Relaxed structures from a DFT study of Al substituting for Ti at the (011) twin boundary in C54 TiSi2

They can include metastable forms and reference structures, such as a clean host or a free molecule. Learned potentials proposed many of the starting structures, and made any amorphous part.

A periodic cell (AlSi64Ti31), relaxed in r2SCAN:
96
Lattice="9.5577 0 0 4.7789 8.228 8.5215 4.7789 -8.228 8.5215" pbc="T T T"
Ti 2.385 0 0.01
Ti 5.974 -2.052 2.128
Ti 10.748 -2.052 2.129
Si 3.584 -0.722 2.129
Si 8.362 -0.716 2.129
Si 5.974 0.724 2.13
Si 10.749 0.722 2.131
Ti 3.582 2.054 2.129
Ti 8.361 2.054 2.129
Si 4.777 -2.774 4.26
Si 9.56 -2.784 4.259
Si 7.167 -1.327 4.261
Si 11.946 -1.326 4.261
Ti 4.78 0.001 4.252
Ti 9.558 0.011 4.266
Si 2.386 1.334 4.253
Si 7.166 1.337 4.255
Si 4.778 2.782 4.253
Si 9.556 2.779 4.256
Ti 7.165 4.11 4.267
Ti 5.973 -6.166 6.398
Si 8.36 -4.849 6.403
Si 13.134 -4.835 6.398
Si 5.975 -3.391 6.391
Si 10.746 -3.394 6.397
Ti 8.358 -2.065 6.386
Ti 13.137 -2.053 6.393
Si 5.968 -0.719 6.383
Si 10.755 -0.721 6.391
Si 3.58 0.736 6.38
Si 8.352 0.722 6.384
Ti 10.751 2.048 6.381
Ti 5.97 2.061 6.381
Si 3.585 3.379 6.379
Si 8.37 3.393 6.383
Si 5.967 4.836 6.392
Si 10.754 4.834 6.385
Ti 3.584 6.163 6.392
Ti 11.943 -8.216 8.517
Si 9.558 -6.895 8.528
Si 14.336 -6.892 8.525
Si 7.164 -5.447 8.53
Si 11.944 -5.447 8.526
Ti 4.779 -4.119 8.517
Ti 9.559 -4.108 8.531
Si 7.169 -2.788 8.52
Si 11.948 -2.785 8.52
Si 4.78 -1.328 8.521
Si 9.554 -1.338 8.522
Ti 7.155 0.008 8.521
Ti 11.955 0.006 8.53
Si 4.794 1.296 8.483
Si 9.551 1.337 8.506
Si 7.17 2.777 8.507
Si 11.928 2.816 8.483
Ti 9.568 4.111 8.522
Ti 14.326 4.113 8.53
Si 11.943 5.444 8.52
Si 7.167 5.454 8.521
Si 9.554 6.902 8.521
Si 14.332 6.898 8.52
Ti 15.527 -2.067 10.649
Si 10.676 0.666 10.629
Si 6.048 3.448 10.627
Si 10.753 -4.836 10.652
Si 15.529 -4.836 10.651
Si 8.361 -3.394 10.652
Si 13.14 -3.397 10.652
Ti 10.753 -2.067 10.651
Si 13.142 -0.827 10.651
Si 8.361 -0.74 10.651
Si 6.044 0.666 10.674
Ti 8.361 2.056 10.65
Al 13.142 2.057 10.653
Si 10.678 3.447 10.675
Si 8.362 4.854 10.652
Si 13.139 4.942 10.652
Ti 7.164 -4.107 12.774
Si 9.555 -2.787 12.781
Si 14.334 -2.784 12.782
Si 11.941 -1.328 12.781
Si 16.724 -1.338 12.781
Ti 9.567 0.007 12.783
Ti 14.325 0.007 12.774
Si 11.927 1.296 12.82
Si 16.73 1.338 12.796
Si 9.55 2.776 12.797
Si 14.351 2.82 12.823
Ti 11.954 4.114 12.775
Ti 16.713 4.111 12.784
Ti 13.143 -2.053 14.907
Si 10.757 -0.719 14.918
Si 15.527 -0.722 14.911
Si 8.37 0.722 14.921
Si 13.141 0.735 14.924
Ti 15.529 2.048 14.92

A periodic cell (AlSi128Ti63), relaxed in r2SCAN with the first 40 atoms held:
192
Lattice="9.5577 5.9227 0 -9.5577 5.9227 0 0 0 23.9105" pbc="T T T"
Ti -0.637 1.711 0
Ti -4.143 4.672 0
Ti 0.637 4.673 0
Ti 5.416 4.672 0
Ti -5.416 7.634 0
Ti -0.637 7.634 0
Ti 4.142 7.634 0
Ti 0.637 10.595 0
Si -3 2.649 1.154
Si 1.779 2.649 1.154
Si -6.558 5.611 1.154
Si -1.779 5.611 1.154
Si 3 5.611 1.154
Si 7.779 5.611 1.154
Si -3 8.572 1.154
Si 1.779 8.572 1.154
Si 0.604 0.649 1.992
Si -5.383 3.61 1.992
Si -0.604 3.61 1.992
Si 4.175 3.611 1.992
Si -4.175 6.572 1.992
Si 0.604 6.572 1.992
Si 5.383 6.572 1.992
Si -0.604 9.533 1.992
Si 0.604 0.649 21.918
Si -5.383 3.61 21.918
Si -0.604 3.61 21.918
Si 4.175 3.611 21.918
Si -4.175 6.572 21.918
Si 0.604 6.572 21.918
Si 5.383 6.572 21.918
Si -0.604 9.533 21.918
Si -3 2.649 22.756
Si 1.779 2.649 22.756
Si -6.558 5.611 22.756
Si -1.779 5.611 22.756
Si 3 5.611 22.756
Si 7.779 5.611 22.756
Si -3 8.572 22.756
Si 1.779 8.572 22.756
Ti -1.779 1.574 3.028
Ti -3.001 4.535 3.027
Ti 1.779 4.535 3.028
Ti 6.558 4.535 3.028
Ti -6.556 7.497 3.026
Ti -1.778 7.497 3.026
Ti 2.999 7.497 3.029
Ti 1.778 10.457 3.028
Si 0.591 2.504 3.976
Si -5.367 5.466 3.976
Si -0.59 5.468 3.978
Si 4.191 5.466 3.978
Si -4.189 8.429 3.979
Si 0.586 8.427 3.979
Si 5.366 8.43 3.98
Si -0.59 11.389 3.975
Si -1.789 3.517 5.018
Si 2.993 3.518 5.021
Si -7.769 6.478 5.018
Si -2.99 6.482 5.021
Si 1.786 6.482 5.025
Si 6.564 6.478 5.02
Si -1.786 9.441 5.024
Si 2.992 9.444 5.021
Ti -0.597 1.478 5.973
Ti -4.183 4.441 5.978
Ti 0.597 4.436 5.97
Ti 5.376 4.438 5.98
Ti -5.372 7.398 5.977
Ti -0.596 7.401 5.99
Ti 4.178 7.4 5.977
Ti 0.596 10.365 5.973
Si -2.994 2.399 6.926
Si 1.79 2.396 6.926
Si -6.569 5.358 6.926
Si -1.789 5.356 6.927
Si 2.99 5.355 6.925
Si 7.765 5.359 6.926
Si -2.987 8.318 6.936
Si 1.787 8.324 6.929
Si 0.596 0.453 7.964
Si -5.371 3.415 7.976
Si -0.588 3.402 7.962
Si 4.186 3.411 7.968
Si -4.19 6.369 7.976
Si 0.596 6.38 7.989
Si 5.369 6.374 7.977
Si -0.592 9.346 7.982
Ti -1.785 1.382 8.921
Ti -2.997 4.338 8.927
Ti 1.776 4.335 8.917
Ti 6.567 4.341 8.93
Ti -6.562 7.306 8.926
Ti -1.78 7.293 8.939
Ti 2.995 7.309 8.935
Ti 1.776 10.264 8.925
Si -0.598 5.184 9.873
Si 0.59 8.213 9.93
Si -0.592 11.201 9.937
Si 0.601 2.298 9.963
Si -5.392 5.261 9.956
Si 4.187 5.256 9.955
Si -4.181 8.246 9.958
Si 5.385 8.217 9.955
Si -1.794 3.249 10.808
Si 2.984 3.268 10.803
Si -7.776 6.222 10.802
Si -3.099 6.22 10.773
Si 1.86 6.17 10.794
Si 6.57 6.217 10.803
Si -1.722 9.231 10.809
Si 2.997 9.191 10.806
Ti -0.63 1.233 11.956
Ti -4.132 4.194 11.956
Ti 0.623 4.204 11.956
Ti 5.427 4.176 11.956
Al -0.664 6.899 11.957
Ti -5.402 7.185 11.956
Ti 4.144 7.167 11.956
Ti 0.621 10.134 11.955
Si -1.792 3.249 13.103
Si 2.986 3.27 13.109
Si -7.776 6.221 13.11
Si -3.099 6.22 13.138
Si 1.858 6.169 13.118
Si 6.569 6.216 13.109
Si -1.722 9.232 13.104
Si 2.999 9.191 13.106
Si 0.601 2.297 13.949
Si -0.599 5.184 14.039
Si -5.392 5.262 13.954
Si 4.186 5.258 13.955
Si -4.181 8.247 13.955
Si 0.591 8.213 13.98
Si 5.385 8.216 13.957
Si -0.593 11.202 13.972
Ti -1.786 1.383 14.988
Ti -2.997 4.337 14.984
Ti 1.776 4.334 14.995
Ti 6.566 4.341 14.982
Ti -6.562 7.307 14.984
Ti -1.779 7.293 14.971
Ti 2.994 7.31 14.975
Ti 1.775 10.263 14.987
Si 0.595 0.451 15.948
Si -5.371 3.414 15.935
Si -0.589 3.4 15.948
Si 4.185 3.41 15.943
Si -4.19 6.368 15.936
Si 0.596 6.381 15.923
Si 5.368 6.374 15.936
Si -0.592 9.344 15.93
Si -2.993 2.4 16.984
Si 1.789 2.397 16.983
Si -6.568 5.357 16.986
Si -1.788 5.355 16.984
Si 2.99 5.354 16.986
Si 7.765 5.357 16.986
Si -2.987 8.319 16.974
Si 1.787 8.325 16.982
Ti -0.597 1.476 17.94
Ti -4.182 4.442 17.931
Ti 0.597 4.438 17.939
Ti 5.376 4.44 17.929
Ti -5.372 7.397 17.935
Ti -0.596 7.399 17.923
Ti 4.178 7.399 17.936
Ti 0.596 10.367 17.936
Si -1.788 3.516 18.893
Si 2.994 3.518 18.89
Si -7.769 6.48 18.892
Si -2.99 6.483 18.889
Si 1.786 6.483 18.885
Si 6.564 6.479 18.89
Si -1.786 9.441 18.887
Si 2.993 9.444 18.89
Si 0.591 2.505 19.934
Si -5.366 5.468 19.933
Si -0.589 5.469 19.931
Si 4.191 5.466 19.932
Si -4.189 8.43 19.932
Si 0.586 8.429 19.932
Si 5.367 8.431 19.931
Si -0.59 11.389 19.934
Ti -1.779 1.574 20.882
Ti -3.001 4.534 20.885
Ti 1.779 4.534 20.884
Ti 6.558 4.534 20.884
Ti -6.556 7.498 20.883
Ti -1.778 7.497 20.883
Ti 3 7.497 20.88
Ti 1.778 10.457 20.884

A periodic cell (AlSi128Ti63), relaxed in r2SCAN with the first 40 atoms held:
192
Lattice="9.5577 5.9227 0 -9.5577 5.9227 0 0 0 23.9105" pbc="T T T"
Ti -0.637 1.711 0
Ti -4.143 4.672 0
Ti 0.637 4.673 0
Ti 5.416 4.672 0
Ti -5.416 7.634 0
Ti -0.637 7.634 0
Ti 4.142 7.634 0
Ti 0.637 10.595 0
Si -3 2.649 1.154
Si 1.779 2.649 1.154
Si -6.558 5.611 1.154
Si -1.779 5.611 1.154
Si 3 5.611 1.154
Si 7.779 5.611 1.154
Si -3 8.572 1.154
Si 1.779 8.572 1.154
Si 0.604 0.649 1.992
Si -5.383 3.61 1.992
Si -0.604 3.61 1.992
Si 4.175 3.611 1.992
Si -4.175 6.572 1.992
Si 0.604 6.572 1.992
Si 5.383 6.572 1.992
Si -0.604 9.533 1.992
Si 0.604 0.649 21.918
Si -5.383 3.61 21.918
Si -0.604 3.61 21.918
Si 4.175 3.611 21.918
Si -4.175 6.572 21.918
Si 0.604 6.572 21.918
Si 5.383 6.572 21.918
Si -0.604 9.533 21.918
Si -3 2.649 22.756
Si 1.779 2.649 22.756
Si -6.558 5.611 22.756
Si -1.779 5.611 22.756
Si 3 5.611 22.756
Si 7.779 5.611 22.756
Si -3 8.572 22.756
Si 1.779 8.572 22.756
Ti -1.778 1.577 3.023
Ti -3.001 4.535 3.023
Ti 1.783 4.533 3.029
Ti 6.559 4.536 3.037
Ti -6.556 7.498 3.029
Ti -1.777 7.494 3.021
Ti 3.002 7.495 3.031
Ti 1.774 10.457 3.026
Si 0.589 2.505 3.972
Si -5.369 5.466 3.973
Si -0.588 5.465 3.973
Si 4.197 5.464 3.982
Si -4.188 8.426 3.976
Si 0.589 8.426 3.974
Si 5.365 8.43 3.971
Si -0.59 11.393 3.975
Si -1.787 3.524 5.015
Si 2.994 3.515 5.023
Si -7.771 6.485 5.026
Si -2.99 6.469 5.012
Si 1.783 6.478 5.014
Si 6.565 6.496 5.027
Si -1.784 9.44 5.027
Si 2.989 9.448 5.023
Ti -0.595 1.485 5.977
Ti -4.19 4.437 5.974
Ti 0.591 4.439 5.977
Ti 5.387 4.436 5.996
Ti -5.371 7.392 5.976
Ti -0.597 7.392 5.969
Ti 4.184 7.404 5.968
Ti 0.591 10.364 5.986
Si -2.988 2.397 6.914
Si 1.787 2.394 6.928
Si -6.565 5.35 6.929
Si -1.793 5.355 6.935
Si 2.977 5.376 6.924
Si 7.799 5.359 6.875
Si -2.987 8.24 6.855
Si 1.793 8.307 6.922
Si 4.105 3.388 7.916
Si 0.598 0.457 7.971
Si -5.367 3.407 7.974
Si -0.595 3.404 7.975
Si -4.197 6.376 7.992
Si 0.577 6.37 7.98
Si 5.351 6.44 7.983
Si -0.517 9.275 7.954
Al 6.509 4.309 8.819
Ti -1.784 1.375 8.927
Ti -3.004 4.337 8.931
Ti 1.787 4.341 8.93
Ti -6.55 7.309 8.938
Ti -1.789 7.314 8.935
Ti 3.006 7.292 8.93
Ti 1.768 10.262 8.932
Si 0.592 2.304 9.967
Si -5.386 5.263 9.977
Si -0.61 5.27 9.972
Si 4.104 5.282 10.017
Si -4.191 8.191 9.983
Si 0.609 8.22 9.982
Si 5.382 8.22 9.973
Si -0.562 11.214 9.973
Si 2.983 3.249 10.814
Si -1.787 3.262 10.809
Si -7.781 6.228 10.812
Si -3.005 6.214 10.813
Si 1.776 6.224 10.814
Si 6.561 6.24 10.827
Si -1.798 9.209 10.807
Si 2.996 9.189 10.811
Ti -0.647 1.239 11.966
Ti -4.152 4.196 11.97
Ti 0.627 4.201 11.965
Ti 5.411 4.205 11.95
Ti -5.423 7.153 11.971
Ti -0.644 7.162 11.964
Ti 4.147 7.169 11.968
Ti 0.619 10.118 11.956
Si -1.779 3.268 13.119
Si 2.995 3.262 13.117
Si -7.798 6.222 13.121
Si -3.011 6.228 13.115
Si 1.776 6.223 13.119
Si 6.551 6.239 13.127
Si -1.778 9.183 13.115
Si 2.992 9.191 13.118
Si 0.597 2.303 13.96
Si -5.391 5.263 13.959
Si -0.611 5.266 13.955
Si 4.172 5.265 13.956
Si -4.183 8.226 13.956
Si 0.598 8.218 13.962
Si 5.373 8.23 13.97
Si -0.616 11.188 13.955
Ti -1.782 1.384 14.995
Ti -3.005 4.342 14.991
Ti 1.775 4.339 14.989
Ti 6.552 4.339 14.982
Ti -6.564 7.303 14.984
Ti -1.784 7.301 14.988
Ti 2.995 7.304 14.986
Ti 1.768 10.26 14.992
Si 0.585 0.448 15.939
Si -5.376 3.406 15.945
Si -0.594 3.409 15.945
Si 4.184 3.408 15.942
Si -4.195 6.37 15.941
Si 0.586 6.37 15.94
Si 5.365 6.368 15.943
Si -0.597 9.331 15.938
Si -2.997 2.398 16.985
Si 1.784 2.396 16.983
Si -6.572 5.359 16.983
Si -1.792 5.357 16.984
Si 2.986 5.357 16.984
Si 7.765 5.356 16.984
Si -2.995 8.32 16.982
Si 1.784 8.318 16.984
Ti -0.6 1.474 17.938
Ti -4.187 4.441 17.934
Ti 0.594 4.44 17.935
Ti 5.372 4.44 17.934
Ti -5.378 7.397 17.939
Ti -0.599 7.397 17.938
Ti 4.179 7.396 17.94
Ti 0.592 10.363 17.933
Si -1.789 3.517 18.892
Si 2.989 3.517 18.891
Si -7.773 6.479 18.89
Si -2.993 6.48 18.891
Si 1.786 6.48 18.89
Si 6.563 6.479 18.89
Si -1.79 9.44 18.89
Si 2.989 9.44 18.891
Si 0.588 2.506 19.932
Si -5.37 5.466 19.934
Si -0.592 5.466 19.934
Si 4.188 5.466 19.934
Si -4.19 8.429 19.933
Si 0.588 8.429 19.933
Si 5.367 8.429 19.932
Si -0.591 11.389 19.933
Ti -1.779 1.574 20.883
Ti -3.001 4.533 20.887
Ti 1.777 4.533 20.886
Ti 6.556 4.533 20.886
Ti -6.558 7.497 20.883
Ti -1.779 7.497 20.883
Ti 3 7.497 20.883
Ti 1.777 10.456 20.886

A slab (AlSi128Ti63), relaxed in r2SCAN with the first 40 atoms held:
192
Lattice="9.5577 5.9227 0 -9.5577 5.9227 0 0 0 36.36" pbc="T T F"
Si 0.636 0.672 14.702
Si -5.349 3.63 14.705
Si -0.57 3.63 14.705
Si 4.209 3.63 14.705
Si -4.143 6.595 14.702
Si 0.636 6.595 14.702
Si 5.415 6.595 14.702
Si -0.57 9.553 14.705
Si -2.964 2.669 15.547
Si 1.815 2.669 15.547
Si -6.527 5.633 15.548
Si -1.748 5.633 15.548
Si 3.031 5.633 15.548
Si 7.81 5.633 15.548
Si -2.964 8.592 15.547
Si 1.815 8.592 15.547
Ti -0.604 1.732 16.701
Ti -4.108 4.691 16.7
Ti 0.671 4.692 16.7
Ti 5.45 4.691 16.7
Ti -5.383 7.656 16.701
Ti -0.604 7.655 16.701
Ti 4.175 7.655 16.701
Ti 0.671 10.614 16.7
Si -2.963 2.673 17.856
Si 1.816 2.673 17.856
Si -6.526 5.635 17.856
Si -1.747 5.635 17.856
Si 3.032 5.635 17.856
Si 7.811 5.635 17.856
Si -2.963 8.596 17.856
Si 1.816 8.596 17.856
Si 0.637 0.671 18.694
Si -5.348 3.632 18.695
Si -0.569 3.632 18.695
Si 4.21 3.632 18.695
Si -4.142 6.594 18.694
Si 0.637 6.594 18.694
Si 5.416 6.594 18.694
Si -0.569 9.555 18.695
Si 4.501 3.127 6.476
Si -0.673 3.707 6.547
Si -0.293 8.922 6.549
Si 4.635 8.941 6.532
Si 0.612 1.72 6.634
Si -0.564 11.277 6.795
Si -5.447 5.295 6.88
Si 4.105 5.381 6.857
Ti 1.821 4.21 7.691
Ti 6.613 4.31 7.72
Ti -6.603 7.332 7.735
Ti 1.775 10.199 7.742
Ti -1.74 1.431 7.783
Ti -2.994 4.313 7.779
Ti 2.967 7.339 7.778
Al -1.682 7.097 7.908
Si 0.628 0.422 8.726
Si -4.198 6.348 8.698
Si 5.425 6.347 8.702
Si -5.369 3.392 8.816
Si -0.57 3.43 8.848
Si 4.228 3.379 8.795
Si 0.758 6.312 8.77
Si -0.574 9.358 8.836
Si -2.992 2.434 9.722
Si -6.531 5.37 9.711
Si 3.046 5.352 9.695
Si 7.804 5.382 9.722
Si -2.958 8.373 9.744
Si 1.796 8.352 9.732
Si 1.825 2.413 9.761
Si -1.755 5.278 9.858
Ti -0.566 1.493 10.704
Ti -4.149 4.479 10.72
Ti 0.649 4.467 10.734
Ti 5.413 4.48 10.709
Ti -5.33 7.405 10.693
Ti -0.569 7.394 10.721
Ti 4.217 7.394 10.706
Ti 0.638 10.389 10.737
Si -1.773 3.511 11.702
Si 3.032 3.534 11.677
Si -7.724 6.5 11.677
Si -2.967 6.522 11.67
Si 1.835 6.505 11.664
Si 6.601 6.504 11.677
Si 3.026 9.448 11.683
Si -1.76 9.462 11.68
Si 0.623 2.518 12.719
Si -5.341 5.475 12.726
Si -0.558 5.481 12.727
Si 4.225 5.479 12.728
Si 0.619 8.434 12.721
Si 5.399 8.44 12.718
Si -4.163 8.451 12.719
Si -0.553 11.402 12.73
Ti -1.748 1.591 13.671
Ti -2.969 4.552 13.681
Ti 1.813 4.552 13.67
Ti 6.591 4.556 13.675
Ti -6.524 7.518 13.673
Ti -1.75 7.517 13.662
Ti 3.032 7.518 13.67
Ti 1.813 10.472 13.67
Ti -1.745 1.595 19.73
Ti -2.967 4.557 19.727
Ti 1.812 4.557 19.727
Ti 6.591 4.556 19.727
Ti -6.523 7.518 19.729
Ti -1.744 7.518 19.73
Ti 3.035 7.518 19.729
Ti 1.813 10.479 19.727
Si 0.623 2.529 20.683
Si -5.334 5.487 20.681
Si -0.555 5.488 20.681
Si 4.223 5.487 20.682
Si -4.155 8.451 20.683
Si 0.624 8.452 20.683
Si 5.403 8.451 20.683
Si -0.556 11.411 20.682
Si -1.756 3.541 21.725
Si 3.023 3.541 21.725
Si -7.737 6.497 21.721
Si -2.958 6.497 21.722
Si 1.821 6.497 21.721
Si 6.599 6.497 21.721
Si -1.756 9.463 21.724
Si 3.023 9.463 21.725
Ti -0.562 1.498 22.678
Ti -4.153 4.46 22.681
Ti 0.626 4.46 22.681
Ti 5.405 4.46 22.681
Ti -5.341 7.42 22.678
Ti -0.562 7.42 22.678
Ti 4.217 7.42 22.679
Ti 0.626 10.383 22.681
Si -2.954 2.422 23.635
Si 1.825 2.422 23.635
Si -6.538 5.382 23.639
Si -1.76 5.382 23.639
Si 3.019 5.382 23.64
Si 7.798 5.382 23.639
Si -2.954 8.345 23.635
Si 1.825 8.345 23.635
Si 0.634 0.456 24.667
Si -5.336 3.437 24.684
Si -0.557 3.437 24.684
Si 4.222 3.437 24.684
Si -4.146 6.379 24.668
Si 0.633 6.379 24.668
Si 5.412 6.379 24.668
Si -0.557 9.36 24.684
Ti -1.743 1.41 25.631
Ti -6.522 7.332 25.631
Ti -1.743 7.332 25.631
Ti 3.036 7.332 25.631
Ti -2.955 4.339 25.654
Ti 1.824 4.339 25.655
Ti 6.603 4.339 25.655
Ti 1.824 10.262 25.655
Si 0.665 2.294 26.633
Si -5.355 5.305 26.633
Si -0.576 5.305 26.633
Si 4.203 5.305 26.633
Si -4.114 8.217 26.633
Si 0.665 8.217 26.633
Si 5.444 8.217 26.633
Si -0.576 11.227 26.632
Si -7.723 6.259 27.54
Si -2.944 6.259 27.54
Si 1.835 6.259 27.54
Si 6.614 6.259 27.54
Si -1.721 3.275 27.624
Si 3.058 3.275 27.624
Si -1.721 9.198 27.624
Si 3.058 9.197 27.624
Ti -0.564 1.224 28.611
Ti -4.158 4.274 28.557
Ti 0.621 4.274 28.557
Ti 5.4 4.274 28.557
Ti -5.343 7.148 28.611
Ti -0.564 7.147 28.611
Ti 4.215 7.148 28.611
Ti 0.621 10.197 28.557
Si -3.042 2.278 29.452
Si 1.737 2.277 29.452
Si -3.042 8.2 29.452
Si 1.737 8.2 29.452
Si -7.385 5.939 29.86
Si -2.606 5.939 29.86
Si 2.172 5.94 29.86
Si 6.951 5.94 29.86

A slab (AlSi128Ti63), relaxed in r2SCAN with the first 40 atoms held:
192
Lattice="9.5577 5.9227 0 -9.5577 5.9227 0 0 0 36.36" pbc="T T F"
Si 0.636 0.672 14.702
Si -5.349 3.63 14.705
Si -0.57 3.63 14.705
Si 4.209 3.63 14.705
Si -4.143 6.595 14.702
Si 0.636 6.595 14.702
Si 5.415 6.595 14.702
Si -0.57 9.553 14.705
Si -2.964 2.669 15.547
Si 1.815 2.669 15.547
Si -6.527 5.633 15.548
Si -1.748 5.633 15.548
Si 3.031 5.633 15.548
Si 7.81 5.633 15.548
Si -2.964 8.592 15.547
Si 1.815 8.592 15.547
Ti -0.604 1.732 16.701
Ti -4.108 4.691 16.7
Ti 0.671 4.692 16.7
Ti 5.45 4.691 16.7
Ti -5.383 7.656 16.701
Ti -0.604 7.655 16.701
Ti 4.175 7.655 16.701
Ti 0.671 10.614 16.7
Si -2.963 2.673 17.856
Si 1.816 2.673 17.856
Si -6.526 5.635 17.856
Si -1.747 5.635 17.856
Si 3.032 5.635 17.856
Si 7.811 5.635 17.856
Si -2.963 8.596 17.856
Si 1.816 8.596 17.856
Si 0.637 0.671 18.694
Si -5.348 3.632 18.695
Si -0.569 3.632 18.695
Si 4.21 3.632 18.695
Si -4.142 6.594 18.694
Si 0.637 6.594 18.694
Si 5.416 6.594 18.694
Si -0.569 9.555 18.695
Si -0.214 3.078 6.499
Si 4.566 3.077 6.498
Si -0.214 9 6.498
Si 4.565 9 6.498
Si -5.431 5.339 6.906
Si -0.651 5.34 6.906
Si 4.127 5.339 6.907
Si -0.651 11.262 6.906
Ti -2.951 4.286 7.747
Ti 1.828 4.285 7.747
Ti 6.607 4.286 7.747
Ti 1.828 10.208 7.746
Ti -1.768 1.413 7.801
Ti -6.547 7.336 7.801
Ti -1.768 7.336 7.801
Ti 3.011 7.335 7.801
Si -8.89 6.335 8.734
Si -4.111 6.335 8.734
Si 0.668 6.335 8.734
Si 5.447 6.335 8.734
Si -5.333 3.397 8.818
Si -0.554 3.396 8.818
Si 4.225 3.396 8.818
Si -0.554 9.319 8.818
Si -2.967 2.44 9.727
Si 1.812 2.44 9.727
Si -6.502 5.354 9.725
Si -1.723 5.354 9.726
Si 3.056 5.354 9.726
Si 7.835 5.354 9.726
Si -2.967 8.363 9.727
Si 1.812 8.363 9.727
Ti -0.564 1.477 10.703
Ti -4.131 4.471 10.728
Ti 0.647 4.471 10.728
Ti 5.426 4.471 10.728
Ti -5.343 7.4 10.703
Ti -0.564 7.4 10.703
Ti 4.215 7.4 10.703
Ti 0.648 10.393 10.728
Si -1.753 3.527 11.686
Si 3.026 3.527 11.686
Si -7.726 6.507 11.668
Si -2.948 6.507 11.668
Si 1.831 6.507 11.668
Si 6.61 6.507 11.668
Si -1.753 9.45 11.686
Si 3.026 9.45 11.686
Si 0.622 2.517 12.719
Si -5.333 5.48 12.723
Si -0.554 5.48 12.723
Si 4.224 5.48 12.723
Si -4.157 8.44 12.719
Si 0.621 8.44 12.719
Si 5.4 8.44 12.719
Si -0.554 11.403 12.723
Ti -1.749 1.593 13.67
Ti -2.965 4.554 13.672
Ti 1.814 4.553 13.672
Ti 6.593 4.554 13.672
Ti -6.528 7.516 13.67
Ti -1.749 7.516 13.67
Ti 3.03 7.516 13.671
Ti 1.814 10.476 13.672
Ti -1.744 1.596 19.729
Ti -2.968 4.556 19.727
Ti 1.813 4.556 19.727
Ti 6.592 4.556 19.73
Ti -6.524 7.518 19.73
Ti -1.744 7.52 19.732
Ti 3.035 7.517 19.727
Ti 1.813 10.479 19.727
Si 0.624 2.528 20.68
Si -5.336 5.49 20.685
Si -0.555 5.487 20.678
Si 4.224 5.491 20.681
Si -4.157 8.45 20.684
Si 0.626 8.454 20.683
Si 5.399 8.451 20.681
Si -0.553 11.41 20.682
Si -1.756 3.54 21.722
Si 3.026 3.538 21.721
Si -7.737 6.499 21.724
Si -2.958 6.498 21.723
Si 1.823 6.494 21.716
Si 6.6 6.505 21.722
Si -1.755 9.468 21.73
Si 3.024 9.461 21.723
Ti -0.563 1.501 22.675
Ti -4.149 4.463 22.681
Ti 0.628 4.459 22.679
Ti 5.409 4.465 22.678
Ti -5.341 7.416 22.682
Ti -0.565 7.418 22.668
Ti 4.217 7.419 22.682
Ti 0.626 10.385 22.691
Si -2.952 2.422 23.631
Si 1.828 2.425 23.629
Si -6.54 5.376 23.636
Si -1.76 5.382 23.64
Si 3.021 5.384 23.638
Si 7.793 5.394 23.639
Si -2.962 8.341 23.633
Si 1.822 8.346 23.63
Si 0.629 0.471 24.674
Si -5.331 3.436 24.688
Si -0.565 3.435 24.675
Si 4.226 3.432 24.676
Si -4.144 6.378 24.671
Si 0.614 6.365 24.652
Si 5.42 6.388 24.678
Si -0.576 9.376 24.682
Ti -6.529 7.329 25.621
Ti -1.759 7.342 25.638
Ti 3.039 7.33 25.625
Ti 1.82 10.256 25.637
Ti -1.754 1.421 25.65
Ti -2.95 4.335 25.652
Ti 6.617 4.346 25.666
Ti 1.823 4.357 25.655
Si 0.633 8.14 26.502
Si 0.636 2.326 26.638
Si -5.37 5.296 26.629
Si -0.599 5.301 26.64
Si 4.217 5.278 26.599
Si -0.567 11.237 26.615
Si -4.14 8.236 26.651
Si 5.436 8.217 26.665
Si -7.74 6.301 27.522
Si -2.976 6.256 27.543
Si 1.821 6.294 27.512
Si 3.018 3.286 27.633
Si 6.617 6.243 27.563
Si 3.15 9.176 27.588
Si -1.741 3.289 27.656
Si -1.805 9.212 27.659
Al 0.707 9.964 28.449
Ti -0.556 1.251 28.637
Ti -4.2 4.28 28.581
Ti 0.651 4.293 28.576
Ti 5.345 4.271 28.623
Ti -5.392 7.141 28.618
Ti -0.601 7.176 28.582
Ti 4.21 7.073 28.667
Si -3.064 2.319 29.5
Si -3.055 8.159 29.477
Si 1.825 2.294 29.565
Si 3.003 4.579 29.727
Si -7.457 5.861 29.809
Si -2.533 5.884 29.828
Si 1.718 6.566 29.814
Si 6.894 5.989 29.883
